Relaxed surfaces of Ti2N (I41/amd)

Miller indices refer to the conventional cell with roughly a = 4.1 Å, c = 8.8 Å. A slab's termination, or an adsorbate's site, needn't be the most stable one. Unless it was free, the lattice is the bulk crystal's, which may come from another functional.

A (100) slab with N added as an adsorbate (17 N and 32 Ti atoms), relaxed in RPBE with the first 24 atoms held:
49
Lattice="8.347 0 0 0 8.9419 0 0 0 20.9603" pbc="T T F"
N 3.13 1.127 5.996
N 7.304 1.127 5.996
N 1.043 7.815 5.996
N 5.217 7.815 5.996
Ti 1.043 0.908 6.236
Ti 5.217 0.908 6.236
Ti 3.13 3.175 6.186
Ti 7.304 3.175 6.186
Ti 1.043 5.767 6.186
Ti 5.217 5.767 6.186
Ti 3.13 8.034 6.236
Ti 7.304 8.034 6.236
Ti 1.043 3.513 8.134
Ti 5.217 3.513 8.134
Ti 3.13 5.429 8.134
Ti 7.304 5.429 8.134
Ti 3.13 1.262 8.207
Ti 7.304 1.262 8.207
N 3.13 3.34 8.197
N 7.304 3.34 8.197
N 1.043 5.602 8.197
N 5.217 5.602 8.197
Ti 1.043 7.68 8.207
Ti 5.217 7.68 8.207
Ti 3.147 3.205 10.248
Ti 7.287 3.205 10.248
Ti 5.217 0.953 10.347
N 3.135 1.123 10.272
N 7.299 1.123 10.272
Ti 1.043 5.743 10.26
Ti 5.217 5.732 10.255
N 1.043 7.824 10.269
N 5.217 7.813 10.276
Ti 3.141 7.966 10.3
Ti 7.293 7.966 10.3
Ti 1.043 0.965 10.354
Ti 5.217 3.558 12.237
Ti 3.103 5.365 12.222
Ti 7.331 5.365 12.222
Ti 3.026 1.306 12.294
Ti 7.408 1.306 12.294
Ti 1.043 3.452 12.253
Ti 5.217 7.624 12.288
Ti 1.043 7.698 12.278
N 1.043 1.093 12.507
N 3.147 3.34 12.456
N 7.287 3.34 12.456
N 1.043 5.582 12.467
N 5.217 5.589 12.463

A (001) slab (4 N and 8 Ti atoms), relaxed in RPBE:
12
Lattice="4.1735 0 0 0 4.1735 0 0 0 21.7524" pbc="T T F"
N 0 3.13 7.397
Ti 0 1.043 7.605
Ti 2.087 3.13 7.752
Ti 0 3.13 9.626
N 2.087 3.13 9.797
Ti 2.087 1.043 9.883
Ti 2.087 3.13 11.869
N 2.087 1.043 11.955
Ti 0 1.043 12.126
Ti 2.087 1.043 14
Ti 0 3.13 14.148
N 0 1.043 14.355

A (001) slab with N added as an adsorbate (9 N and 16 Ti atoms), relaxed in RPBE with the first 12 atoms held:
25
Lattice="4.1735 4.1735 0 -4.1735 4.1735 0 0 0 21.7524" pbc="T T F"
N 0 3.13 6.147
N 0 7.304 6.147
Ti 0 1.043 6.355
Ti 0 5.217 6.355
Ti -2.087 3.13 6.502
Ti 2.087 3.13 6.502
Ti 0 3.13 8.376
Ti 0 7.304 8.376
N -2.087 3.13 8.547
N 2.087 3.13 8.547
Ti -2.087 5.217 8.633
Ti 2.087 5.217 8.633
Ti -2.087 3.13 10.624
Ti 2.088 3.13 10.599
N -2.087 5.228 10.723
N 2.087 5.206 10.723
Ti 0 1.044 10.836
Ti 0 5.216 10.836
Ti -2.086 5.163 12.758
Ti 2.087 5.271 12.758
Ti -0.084 3.131 12.911
Ti 0.086 7.304 12.911
N 0.001 1.044 13.049
N -2.086 3.13 12.983
N 0.001 5.217 13.049

A (100) slab with H added as an adsorbate (1 H, 16 N and 32 Ti atoms), relaxed in r2SCAN with the first 24 atoms held:
49
Lattice="8.2552 0 0 0 8.8564 0 0 0 20.8914" pbc="T T F"
N 3.096 1.116 6
N 7.223 1.116 6
N 1.032 7.74 6
N 5.16 7.74 6
Ti 1.032 0.903 6.234
Ti 5.16 0.903 6.234
Ti 3.096 3.151 6.177
Ti 7.223 3.151 6.177
Ti 1.032 5.706 6.177
Ti 5.16 5.706 6.177
Ti 3.096 7.953 6.234
Ti 7.223 7.953 6.234
Ti 1.032 3.478 8.105
Ti 5.16 3.478 8.105
Ti 3.096 5.379 8.105
Ti 7.223 5.379 8.105
Ti 3.096 1.245 8.186
Ti 7.223 1.245 8.186
N 3.096 3.306 8.172
N 7.223 3.306 8.172
N 1.032 5.55 8.172
N 5.16 5.55 8.172
Ti 1.032 7.611 8.186
Ti 5.16 7.611 8.186
Ti 1.029 0.956 10.243
N 3.098 1.123 10.222
N 7.215 1.12 10.24
Ti 3.117 3.186 10.204
Ti 7.213 3.167 10.203
Ti 1.042 5.69 10.203
Ti 5.138 5.671 10.204
N 1.04 7.736 10.24
N 5.157 7.733 10.222
Ti 7.226 7.9 10.243
Ti 5.164 0.943 10.315
Ti 3.091 7.913 10.315
Ti 1.032 3.537 12.11
Ti 7.224 5.319 12.11
Ti 3.066 1.295 12.204
Ti 5.164 3.517 12.171
Ti 3.091 5.339 12.171
Ti 5.189 7.561 12.204
Ti 7.373 1.231 12.262
Ti 0.882 7.626 12.262
N 3.091 3.32 12.392
N 7.241 3.294 12.372
N 5.165 5.537 12.392
N 1.015 5.562 12.372
H 0 0 13.435

A (100) slab with H added as an adsorbate (1 H, 16 N and 32 Ti atoms), relaxed in r2SCAN with the first 24 atoms held:
49
Lattice="8.2552 0 0 0 8.8564 0 0 0 20.8914" pbc="T T F"
N 3.096 1.116 6
N 7.223 1.116 6
N 1.032 7.74 6
N 5.16 7.74 6
Ti 1.032 0.903 6.234
Ti 5.16 0.903 6.234
Ti 3.096 3.151 6.177
Ti 7.223 3.151 6.177
Ti 1.032 5.706 6.177
Ti 5.16 5.706 6.177
Ti 3.096 7.953 6.234
Ti 7.223 7.953 6.234
Ti 1.032 3.478 8.105
Ti 5.16 3.478 8.105
Ti 3.096 5.379 8.105
Ti 7.223 5.379 8.105
Ti 3.096 1.245 8.186
Ti 7.223 1.245 8.186
N 3.096 3.306 8.172
N 7.223 3.306 8.172
N 1.032 5.55 8.172
N 5.16 5.55 8.172
Ti 1.032 7.611 8.186
Ti 5.16 7.611 8.186
N 3.096 1.113 10.215
N 7.223 1.112 10.236
Ti 3.096 3.17 10.197
Ti 7.223 3.176 10.211
Ti 1.002 5.683 10.204
Ti 5.19 5.683 10.204
N 1.027 7.729 10.247
N 5.165 7.729 10.247
Ti 3.096 7.893 10.167
Ti 1.034 0.946 10.284
Ti 5.157 0.946 10.284
Ti 7.223 7.913 10.359
Ti 1.034 3.522 12.147
Ti 5.157 3.522 12.147
Ti 3.096 5.295 12.075
Ti 3.096 1.254 12.222
Ti 7.223 1.302 12.228
Ti 7.223 5.351 12.198
Ti 1.312 7.592 12.253
Ti 4.88 7.592 12.253
N 3.096 3.287 12.38
N 7.223 3.331 12.405
N 1.061 5.547 12.367
N 5.13 5.547 12.367
H 3.096 8.356 13.146

A (100) slab with H added as an adsorbate (1 H, 16 N and 32 Ti atoms), relaxed in r2SCAN with the first 24 atoms held:
49
Lattice="8.2552 0 0 0 8.8564 0 0 0 20.8914" pbc="T T F"
N 3.096 1.116 6
N 7.223 1.116 6
N 1.032 7.74 6
N 5.16 7.74 6
Ti 1.032 0.903 6.234
Ti 5.16 0.903 6.234
Ti 3.096 3.151 6.177
Ti 7.223 3.151 6.177
Ti 1.032 5.706 6.177
Ti 5.16 5.706 6.177
Ti 3.096 7.953 6.234
Ti 7.223 7.953 6.234
Ti 1.032 3.478 8.105
Ti 5.16 3.478 8.105
Ti 3.096 5.379 8.105
Ti 7.223 5.379 8.105
Ti 3.096 1.245 8.186
Ti 7.223 1.245 8.186
N 3.096 3.306 8.172
N 7.223 3.306 8.172
N 1.032 5.55 8.172
N 5.16 5.55 8.172
Ti 1.032 7.611 8.186
Ti 5.16 7.611 8.186
N 3.095 1.122 10.223
N 7.224 1.122 10.223
Ti 3.097 3.184 10.207
Ti 7.222 3.184 10.207
Ti 1.032 5.674 10.208
Ti 5.16 5.676 10.208
N 1.032 7.738 10.226
N 5.16 7.737 10.223
Ti 1.032 0.952 10.25
Ti 5.16 0.952 10.284
Ti 3.1 7.903 10.27
Ti 7.219 7.903 10.27
Ti 3.1 1.272 12.227
Ti 7.219 1.272 12.227
Ti 1.032 3.538 12.156
Ti 5.16 3.526 12.159
Ti 3.096 5.334 12.164
Ti 7.223 5.334 12.164
Ti 1.032 7.579 12.223
Ti 5.16 7.584 12.221
H 1.032 0.958 12.268
N 3.095 3.317 12.394
N 7.224 3.317 12.394
N 5.16 5.547 12.396
N 1.032 5.551 12.4

A (100) slab with N added as an adsorbate (17 N and 32 Ti atoms), relaxed in r2SCAN with the first 24 atoms held:
49
Lattice="8.2552 0 0 0 8.8564 0 0 0 20.8914" pbc="T T F"
N 3.096 1.116 6
N 7.223 1.116 6
N 1.032 7.74 6
N 5.16 7.74 6
Ti 1.032 0.903 6.234
Ti 5.16 0.903 6.234
Ti 3.096 3.151 6.177
Ti 7.223 3.151 6.177
Ti 1.032 5.706 6.177
Ti 5.16 5.706 6.177
Ti 3.096 7.953 6.234
Ti 7.223 7.953 6.234
Ti 1.032 3.478 8.105
Ti 5.16 3.478 8.105
Ti 3.096 5.379 8.105
Ti 7.223 5.379 8.105
Ti 3.096 1.245 8.186
Ti 7.223 1.245 8.186
N 3.096 3.306 8.172
N 7.223 3.306 8.172
N 1.032 5.55 8.172
N 5.16 5.55 8.172
Ti 1.032 7.611 8.186
Ti 5.16 7.611 8.186
N 3.096 1.108 10.226
N 7.223 1.121 10.232
Ti 3.096 3.172 10.213
Ti 7.223 3.187 10.21
Ti 1.012 5.676 10.201
Ti 5.179 5.676 10.201
N 1.027 7.742 10.227
N 5.165 7.742 10.227
Ti 1.022 0.969 10.256
Ti 5.17 0.969 10.256
Ti 3.096 7.898 10.299
Ti 7.223 7.911 10.306
Ti 3.096 1.223 12.216
Ti 7.223 1.298 12.226
Ti 1.059 3.541 12.154
Ti 5.133 3.541 12.154
Ti 7.223 5.334 12.171
Ti 3.096 5.441 12.175
Ti 1.128 7.57 12.231
Ti 5.063 7.57 12.231
N 3.096 3.325 12.393
N 7.223 3.318 12.393
N 1.014 5.553 12.385
N 5.178 5.553 12.385
N 3.096 7.778 12.429

A (100) slab with H added as an adsorbate (1 H, 16 N and 32 Ti atoms), relaxed in HSE06+D4 with the first 24 atoms held:
49
Lattice="8.2552 0 0 0 8.8564 0 0 0 20.8914" pbc="T T F"
N 3.096 1.116 6
N 7.223 1.116 6
N 1.032 7.74 6
N 5.16 7.74 6
Ti 1.032 0.903 6.234
Ti 5.16 0.903 6.234
Ti 3.096 3.151 6.177
Ti 7.223 3.151 6.177
Ti 1.032 5.706 6.177
Ti 5.16 5.706 6.177
Ti 3.096 7.953 6.234
Ti 7.223 7.953 6.234
Ti 1.032 3.478 8.105
Ti 5.16 3.478 8.105
Ti 3.096 5.379 8.105
Ti 7.223 5.379 8.105
Ti 3.096 1.245 8.186
Ti 7.223 1.245 8.186
N 3.096 3.306 8.172
N 7.223 3.306 8.172
N 1.032 5.55 8.172
N 5.16 5.55 8.172
Ti 1.032 7.611 8.186
Ti 5.16 7.611 8.186
Ti 1.029 0.948 10.218
N 3.099 1.122 10.196
N 7.214 1.121 10.216
Ti 3.119 3.172 10.165
Ti 7.214 3.154 10.163
Ti 1.042 5.702 10.163
Ti 5.137 5.684 10.165
N 1.041 7.735 10.216
N 5.156 7.734 10.196
Ti 7.226 7.909 10.218
Ti 5.163 0.931 10.296
Ti 3.092 7.926 10.296
Ti 1.029 3.551 12.037
Ti 7.226 5.305 12.037
Ti 3.068 1.314 12.148
Ti 5.164 3.536 12.096
Ti 3.091 5.32 12.096
Ti 5.187 7.543 12.148
Ti 7.382 1.241 12.204
Ti 0.873 7.615 12.204
N 3.09 3.321 12.329
N 7.243 3.298 12.305
N 5.165 5.535 12.329
N 1.012 5.558 12.305
H 0 0 13.355

A (100) slab with N added as an adsorbate (17 N and 32 Ti atoms), relaxed in HSE06+D4 with the first 24 atoms held:
49
Lattice="8.2552 0 0 0 8.8564 0 0 0 20.8914" pbc="T T F"
N 3.096 1.116 6
N 7.223 1.116 6
N 1.032 7.74 6
N 5.16 7.74 6
Ti 1.032 0.903 6.234
Ti 5.16 0.903 6.234
Ti 3.096 3.151 6.177
Ti 7.223 3.151 6.177
Ti 1.032 5.706 6.177
Ti 5.16 5.706 6.177
Ti 3.096 7.953 6.234
Ti 7.223 7.953 6.234
Ti 1.032 3.478 8.105
Ti 5.16 3.478 8.105
Ti 3.096 5.379 8.105
Ti 7.223 5.379 8.105
Ti 3.096 1.245 8.186
Ti 7.223 1.245 8.186
N 3.096 3.306 8.172
N 7.223 3.306 8.172
N 1.032 5.55 8.172
N 5.16 5.55 8.172
Ti 1.032 7.611 8.186
Ti 5.16 7.611 8.186
Ti 1.019 0.961 10.237
Ti 5.172 0.961 10.237
N 3.096 1.103 10.194
N 7.223 1.115 10.203
Ti 3.096 3.145 10.176
Ti 7.223 3.167 10.172
Ti 1.01 5.696 10.165
Ti 5.181 5.696 10.165
N 1.026 7.748 10.197
N 5.165 7.748 10.197
Ti 3.096 7.91 10.269
Ti 7.223 7.926 10.297
Ti 1.06 3.558 12.083
Ti 5.131 3.558 12.083
Ti 7.223 5.318 12.101
Ti 3.096 5.421 12.104
Ti 3.096 1.238 12.163
Ti 7.223 1.315 12.178
Ti 1.146 7.551 12.175
Ti 5.046 7.551 12.175
N 3.096 3.333 12.328
N 7.223 3.321 12.329
N 1.015 5.547 12.321
N 5.177 5.547 12.321
N 3.096 7.766 12.375

A (100) slab (10 N and 20 Ti atoms), relaxed in RPBE:
30
Lattice="4.1735 0 0 0 8.9419 0 0 0 23.047" pbc="T T F"
N 3.13 1.128 7.233
N 1.043 7.814 7.233
Ti 3.13 3.179 7.436
Ti 1.043 5.763 7.436
Ti 1.043 0.91 7.472
Ti 3.13 8.032 7.472
Ti 3.13 1.257 9.44
Ti 1.043 3.516 9.413
Ti 3.13 5.426 9.413
Ti 1.043 7.685 9.44
N 3.13 3.34 9.455
N 1.043 5.602 9.455
Ti 1.043 0.95 11.524
N 3.13 1.116 11.524
Ti 3.13 3.171 11.524
Ti 1.043 5.77 11.524
N 1.043 7.826 11.524
Ti 3.13 7.992 11.524
Ti 3.13 1.257 13.607
N 3.13 3.34 13.592
Ti 1.043 3.516 13.634
Ti 3.13 5.426 13.634
N 1.043 5.602 13.592
Ti 1.043 7.685 13.607
Ti 1.043 0.91 15.575
Ti 3.13 3.179 15.611
Ti 1.043 5.763 15.611
Ti 3.13 8.032 15.575
N 3.13 1.128 15.814
N 1.043 7.814 15.814

A (100) slab with H added as an adsorbate (1 H, 20 N and 40 Ti atoms), relaxed in RPBE with the first 36 atoms held:
61
Lattice="8.347 0 0 0 8.9419 0 0 0 23.047" pbc="T T F"
N 3.13 1.128 5.983
N 7.304 1.128 5.983
N 1.043 7.814 5.983
N 5.217 7.814 5.983
Ti 1.043 0.91 6.222
Ti 5.217 0.91 6.222
Ti 3.13 3.179 6.186
Ti 7.304 3.179 6.186
Ti 1.043 5.763 6.186
Ti 5.217 5.763 6.186
Ti 3.13 8.032 6.222
Ti 7.304 8.032 6.222
Ti 3.13 1.257 8.19
Ti 7.304 1.257 8.19
N 3.13 3.34 8.205
N 7.304 3.34 8.205
Ti 1.043 3.516 8.163
Ti 5.217 3.516 8.163
Ti 3.13 5.426 8.163
Ti 7.304 5.426 8.163
N 1.043 5.602 8.205
N 5.217 5.602 8.205
Ti 1.043 7.685 8.19
Ti 5.217 7.685 8.19
Ti 1.043 0.95 10.274
Ti 5.217 0.95 10.274
N 3.13 1.116 10.274
N 7.304 1.116 10.274
Ti 3.13 3.171 10.274
Ti 7.304 3.171 10.274
Ti 1.043 5.77 10.274
Ti 5.217 5.77 10.274
N 1.043 7.826 10.274
N 5.217 7.826 10.274
Ti 3.13 7.992 10.274
Ti 7.304 7.992 10.274
N 7.304 3.339 12.345
Ti 1.047 3.514 12.346
Ti 3.127 5.428 12.346
N 5.217 5.603 12.345
Ti 3.135 1.271 12.351
Ti 7.288 1.256 12.353
N 3.138 3.34 12.363
Ti 5.214 3.521 12.406
Ti 7.306 5.42 12.406
N 1.036 5.602 12.363
Ti 1.039 7.671 12.351
Ti 5.233 7.686 12.353
Ti 1.044 0.898 14.288
Ti 5.212 0.918 14.335
Ti 3.129 8.044 14.288
Ti 7.309 8.023 14.335
Ti 2.984 3.229 14.41
Ti 7.327 3.16 14.355
Ti 1.189 5.712 14.41
Ti 5.194 5.782 14.355
N 3.113 1.146 14.539
N 1.061 7.796 14.539
N 7.307 1.118 14.558
N 5.213 7.824 14.558
H 2.087 4.471 15.588

A (100) slab with H added as an adsorbate (1 H, 20 N and 40 Ti atoms), relaxed in RPBE with the first 36 atoms held:
61
Lattice="8.347 0 0 0 8.9419 0 0 0 23.047" pbc="T T F"
N 3.13 1.128 5.983
N 7.304 1.128 5.983
N 1.043 7.814 5.983
N 5.217 7.814 5.983
Ti 1.043 0.91 6.222
Ti 5.217 0.91 6.222
Ti 3.13 3.179 6.186
Ti 7.304 3.179 6.186
Ti 1.043 5.763 6.186
Ti 5.217 5.763 6.186
Ti 3.13 8.032 6.222
Ti 7.304 8.032 6.222
Ti 3.13 1.257 8.19
Ti 7.304 1.257 8.19
N 3.13 3.34 8.205
N 7.304 3.34 8.205
Ti 1.043 3.516 8.163
Ti 5.217 3.516 8.163
Ti 3.13 5.426 8.163
Ti 7.304 5.426 8.163
N 1.043 5.602 8.205
N 5.217 5.602 8.205
Ti 1.043 7.685 8.19
Ti 5.217 7.685 8.19
Ti 1.043 0.95 10.274
Ti 5.217 0.95 10.274
N 3.13 1.116 10.274
N 7.304 1.116 10.274
Ti 3.13 3.171 10.274
Ti 7.304 3.171 10.274
Ti 1.043 5.77 10.274
Ti 5.217 5.77 10.274
N 1.043 7.826 10.274
N 5.217 7.826 10.274
Ti 3.13 7.992 10.274
Ti 7.304 7.992 10.274
N 3.13 3.341 12.344
N 7.304 3.341 12.344
N 1.043 5.6 12.346
N 5.217 5.6 12.345
Ti 3.13 1.254 12.356
Ti 7.304 1.254 12.356
Ti 1.043 3.516 12.354
Ti 5.217 3.514 12.38
Ti 3.133 5.429 12.368
Ti 7.3 5.429 12.368
Ti 1.043 7.686 12.357
Ti 5.217 7.683 12.356
Ti 1.043 0.895 14.327
Ti 5.217 0.909 14.327
Ti 3.131 8.029 14.334
Ti 7.303 8.029 14.334
Ti 3.136 3.184 14.37
Ti 7.298 3.184 14.37
H 1.043 3.514 14.412
Ti 1.043 5.764 14.365
Ti 5.217 5.759 14.366
N 3.129 1.124 14.563
N 7.304 1.124 14.563
N 1.043 7.808 14.57
N 5.217 7.81 14.563

A (100) slab with H added as an adsorbate (1 H, 20 N and 40 Ti atoms), relaxed in RPBE with the first 36 atoms held:
61
Lattice="8.347 0 0 0 8.9419 0 0 0 23.047" pbc="T T F"
N 3.13 1.128 5.983
N 7.304 1.128 5.983
N 1.043 7.814 5.983
N 5.217 7.814 5.983
Ti 1.043 0.91 6.222
Ti 5.217 0.91 6.222
Ti 3.13 3.179 6.186
Ti 7.304 3.179 6.186
Ti 1.043 5.763 6.186
Ti 5.217 5.763 6.186
Ti 3.13 8.032 6.222
Ti 7.304 8.032 6.222
Ti 3.13 1.257 8.19
Ti 7.304 1.257 8.19
N 3.13 3.34 8.205
N 7.304 3.34 8.205
Ti 1.043 3.516 8.163
Ti 5.217 3.516 8.163
Ti 3.13 5.426 8.163
Ti 7.304 5.426 8.163
N 1.043 5.602 8.205
N 5.217 5.602 8.205
Ti 1.043 7.685 8.19
Ti 5.217 7.685 8.19
Ti 1.043 0.95 10.274
Ti 5.217 0.95 10.274
N 3.13 1.116 10.274
N 7.304 1.116 10.274
Ti 3.13 3.171 10.274
Ti 7.304 3.171 10.274
Ti 1.043 5.77 10.274
Ti 5.217 5.77 10.274
N 1.043 7.826 10.274
N 5.217 7.826 10.274
Ti 3.13 7.992 10.274
Ti 7.304 7.992 10.274
N 3.13 3.33 12.334
Ti 3.13 5.412 12.295
Ti 3.13 1.242 12.353
Ti 7.304 1.273 12.353
N 7.304 3.356 12.357
Ti 1.044 3.521 12.384
Ti 5.217 3.521 12.384
Ti 7.304 5.431 12.423
N 1.048 5.605 12.364
N 5.212 5.605 12.363
Ti 1.085 7.681 12.358
Ti 5.175 7.681 12.358
Ti 1.044 0.912 14.316
Ti 5.216 0.912 14.316
Ti 3.13 3.152 14.344
Ti 7.304 8.015 14.299
Ti 7.303 3.174 14.373
Ti 1.242 5.785 14.397
Ti 5.019 5.785 14.396
Ti 3.13 8.031 14.428
N 7.303 1.115 14.545
N 1.043 7.839 14.541
N 5.217 7.838 14.541
N 3.13 1.133 14.583
H 3.129 6.202 15.248

A (100) slab with N added as an adsorbate (21 N and 40 Ti atoms), relaxed in RPBE with the first 36 atoms held:
61
Lattice="8.347 0 0 0 8.9419 0 0 0 23.047" pbc="T T F"
N 3.13 1.128 5.983
N 7.304 1.128 5.983
N 1.043 7.814 5.983
N 5.217 7.814 5.983
Ti 1.043 0.91 6.222
Ti 5.217 0.91 6.222
Ti 3.13 3.179 6.186
Ti 7.304 3.179 6.186
Ti 1.043 5.763 6.186
Ti 5.217 5.763 6.186
Ti 3.13 8.032 6.222
Ti 7.304 8.032 6.222
Ti 3.13 1.257 8.19
Ti 7.304 1.257 8.19
N 3.13 3.34 8.205
N 7.304 3.34 8.205
Ti 1.043 3.516 8.163
Ti 5.217 3.516 8.163
Ti 3.13 5.426 8.163
Ti 7.304 5.426 8.163
N 1.043 5.602 8.205
N 5.217 5.602 8.205
Ti 1.043 7.685 8.19
Ti 5.217 7.685 8.19
Ti 1.043 0.95 10.274
Ti 5.217 0.95 10.274
N 3.13 1.116 10.274
N 7.304 1.116 10.274
Ti 3.13 3.171 10.274
Ti 7.304 3.171 10.274
Ti 1.043 5.77 10.274
Ti 5.217 5.77 10.274
N 1.043 7.826 10.274
N 5.217 7.826 10.274
Ti 3.13 7.992 10.274
Ti 7.304 7.992 10.274
Ti 3.149 1.255 12.349
Ti 7.285 1.255 12.349
N 1.043 5.588 12.346
N 3.136 3.345 12.35
N 7.298 3.345 12.35
Ti 1.043 3.505 12.421
Ti 5.217 3.516 12.401
Ti 3.141 5.442 12.362
Ti 7.293 5.442 12.362
N 5.217 5.595 12.356
Ti 1.043 7.681 12.361
Ti 5.217 7.682 12.359
Ti 5.217 0.908 14.336
Ti 3.1 8.041 14.32
Ti 7.334 8.041 14.32
Ti 1.043 1.02 14.35
Ti 3.026 3.162 14.379
Ti 7.407 3.162 14.379
Ti 1.043 5.711 14.361
Ti 5.217 5.787 14.378
N 3.147 1.13 14.552
N 7.287 1.13 14.552
N 1.043 3.376 14.578
N 1.043 7.824 14.568
N 5.217 7.821 14.561

A (001) slab with H added as an adsorbate (1 H, 16 N and 32 Ti atoms), relaxed in RPBE with the first 24 atoms held:
49
Lattice="8.347 0 0 0 8.347 0 0 0 21.7524" pbc="T T F"
N 0 3.13 6.147
N 4.174 3.13 6.147
N 0 7.304 6.147
N 4.174 7.304 6.147
Ti 0 1.043 6.355
Ti 4.174 1.043 6.355
Ti 0 5.217 6.355
Ti 4.174 5.217 6.355
Ti 2.087 3.13 6.502
Ti 6.26 3.13 6.502
Ti 2.087 7.304 6.502
Ti 6.26 7.304 6.502
Ti 0 3.13 8.376
Ti 4.174 3.13 8.376
Ti 0 7.304 8.376
Ti 4.174 7.304 8.376
N 2.087 3.13 8.547
N 6.26 3.13 8.547
N 2.087 7.304 8.547
N 6.26 7.304 8.547
Ti 2.087 1.043 8.633
Ti 6.26 1.043 8.633
Ti 2.087 5.217 8.633
Ti 6.26 5.217 8.633
Ti 2.087 3.13 10.622
Ti 6.26 3.13 10.624
Ti 2.087 7.304 10.602
Ti 6.26 7.304 10.618
N 2.087 1.035 10.705
N 6.26 1.042 10.705
N 2.087 5.225 10.705
N 6.26 5.218 10.705
Ti 4.175 1.04 10.88
Ti 8.346 1.04 10.88
Ti 4.175 5.221 10.88
Ti 8.346 5.221 10.88
Ti 2.087 1.002 12.749
Ti 2.087 5.258 12.749
Ti 6.26 1.043 12.753
Ti 6.26 5.217 12.753
Ti 4.196 3.13 12.885
Ti 8.325 3.13 12.885
Ti 4.191 7.304 12.908
Ti 8.329 7.304 12.908
H 2.087 3.13 12.974
N 4.175 1.035 13.111
N 8.345 1.035 13.111
N 4.175 5.225 13.111
N 8.345 5.225 13.111

A (001) slab with H added as an adsorbate (1 H, 16 N and 32 Ti atoms), relaxed in RPBE with the first 24 atoms held:
49
Lattice="8.347 0 0 0 8.347 0 0 0 21.7524" pbc="T T F"
N 0 3.13 6.147
N 4.174 3.13 6.147
N 0 7.304 6.147
N 4.174 7.304 6.147
Ti 0 1.043 6.355
Ti 4.174 1.043 6.355
Ti 0 5.217 6.355
Ti 4.174 5.217 6.355
Ti 2.087 3.13 6.502
Ti 6.26 3.13 6.502
Ti 2.087 7.304 6.502
Ti 6.26 7.304 6.502
Ti 0 3.13 8.376
Ti 4.174 3.13 8.376
Ti 0 7.304 8.376
Ti 4.174 7.304 8.376
N 2.087 3.13 8.547
N 6.26 3.13 8.547
N 2.087 7.304 8.547
N 6.26 7.304 8.547
Ti 2.087 1.043 8.633
Ti 6.26 1.043 8.633
Ti 2.087 5.217 8.633
Ti 6.26 5.217 8.633
Ti 2.087 3.13 10.608
Ti 6.26 3.13 10.619
Ti 2.087 7.304 10.599
Ti 6.26 7.304 10.622
N 2.087 1.047 10.709
N 6.26 1.044 10.707
N 2.087 5.213 10.709
N 6.26 5.216 10.707
Ti 0 1.039 10.884
Ti 4.173 1.039 10.884
Ti 0 5.222 10.884
Ti 4.173 5.222 10.884
Ti 2.087 1.037 12.754
Ti 6.26 1.044 12.753
Ti 2.087 5.224 12.754
Ti 6.26 5.217 12.753
Ti 0.004 3.13 12.902
Ti 4.17 3.13 12.902
Ti 4.189 7.304 12.908
Ti 8.332 7.304 12.908
N 4.179 1.051 13.111
N 8.341 1.051 13.111
N 4.179 5.209 13.111
N 8.341 5.209 13.111
H 2.087 7.304 13.362

A (001) slab with N added as an adsorbate (17 N and 32 Ti atoms), relaxed in RPBE with the first 24 atoms held:
49
Lattice="8.347 0 0 0 8.347 0 0 0 21.7524" pbc="T T F"
N 0 3.13 6.147
N 4.174 3.13 6.147
N 0 7.304 6.147
N 4.174 7.304 6.147
Ti 0 1.043 6.355
Ti 4.174 1.043 6.355
Ti 0 5.217 6.355
Ti 4.174 5.217 6.355
Ti 2.087 3.13 6.502
Ti 6.26 3.13 6.502
Ti 2.087 7.304 6.502
Ti 6.26 7.304 6.502
Ti 0 3.13 8.376
Ti 4.174 3.13 8.376
Ti 0 7.304 8.376
Ti 4.174 7.304 8.376
N 2.087 3.13 8.547
N 6.26 3.13 8.547
N 2.087 7.304 8.547
N 6.26 7.304 8.547
Ti 2.087 1.043 8.633
Ti 6.26 1.043 8.633
Ti 2.087 5.217 8.633
Ti 6.26 5.217 8.633
Ti 2.086 3.13 10.634
Ti 6.26 3.13 10.608
Ti 2.087 7.304 10.618
Ti 6.26 7.303 10.607
N 2.087 1.04 10.716
N 6.26 1.047 10.708
N 2.087 5.22 10.716
N 6.26 5.213 10.708
Ti 4.181 1.015 10.861
Ti 8.339 1.014 10.861
Ti 4.181 5.245 10.861
Ti 8.339 5.246 10.861
Ti 6.26 1.046 12.745
Ti 6.26 5.214 12.745
Ti 2.087 1.09 12.764
Ti 2.087 5.17 12.764
Ti 0.089 3.13 12.903
Ti 4.085 3.13 12.903
Ti 0.014 7.303 12.91
Ti 4.16 7.303 12.91
N 2.087 3.13 12.983
N 4.19 1.019 13.081
N 8.331 1.019 13.081
N 4.19 5.24 13.081
N 8.331 5.241 13.08

A (100) slab with Cl added as an adsorbate (1 Cl, 20 N and 40 Ti atoms), relaxed in RPBE with the first 36 atoms held:
61
Lattice="8.347 0 0 0 8.9419 0 0 0 23.047" pbc="T T F"
N 3.13 1.128 5.983
N 7.304 1.128 5.983
N 1.043 7.814 5.983
N 5.217 7.814 5.983
Ti 1.043 0.91 6.222
Ti 5.217 0.91 6.222
Ti 3.13 3.179 6.186
Ti 7.304 3.179 6.186
Ti 1.043 5.763 6.186
Ti 5.217 5.763 6.186
Ti 3.13 8.032 6.222
Ti 7.304 8.032 6.222
Ti 3.13 1.257 8.19
Ti 7.304 1.257 8.19
N 3.13 3.34 8.205
N 7.304 3.34 8.205
Ti 1.043 3.516 8.163
Ti 5.217 3.516 8.163
Ti 3.13 5.426 8.163
Ti 7.304 5.426 8.163
N 1.043 5.602 8.205
N 5.217 5.602 8.205
Ti 1.043 7.685 8.19
Ti 5.217 7.685 8.19
Ti 1.043 0.95 10.274
Ti 5.217 0.95 10.274
N 3.13 1.116 10.274
N 7.304 1.116 10.274
Ti 3.13 3.171 10.274
Ti 7.304 3.171 10.274
Ti 1.043 5.77 10.274
Ti 5.217 5.77 10.274
N 1.043 7.826 10.274
N 5.217 7.826 10.274
Ti 3.13 7.992 10.274
Ti 7.304 7.992 10.274
Ti 1.043 3.521 12.31
N 1.043 5.605 12.349
N 5.217 5.596 12.349
Ti 1.043 7.68 12.344
Ti 3.134 1.262 12.353
Ti 7.3 1.262 12.353
N 3.133 3.335 12.364
N 7.301 3.335 12.364
Ti 5.217 3.519 12.422
Ti 3.124 5.424 12.392
Ti 7.309 5.424 12.392
Ti 5.217 7.685 12.352
Ti 1.043 0.873 14.295
Ti 5.217 0.924 14.338
Ti 3.129 8.03 14.301
Ti 7.305 8.03 14.301
Ti 2.962 3.188 14.389
Ti 7.471 3.188 14.389
Ti 1.043 5.75 14.389
Ti 5.217 5.79 14.355
N 3.113 1.126 14.544
N 7.32 1.126 14.544
N 1.043 7.796 14.546
N 5.217 7.83 14.56
Cl 1.043 3.885 16.149
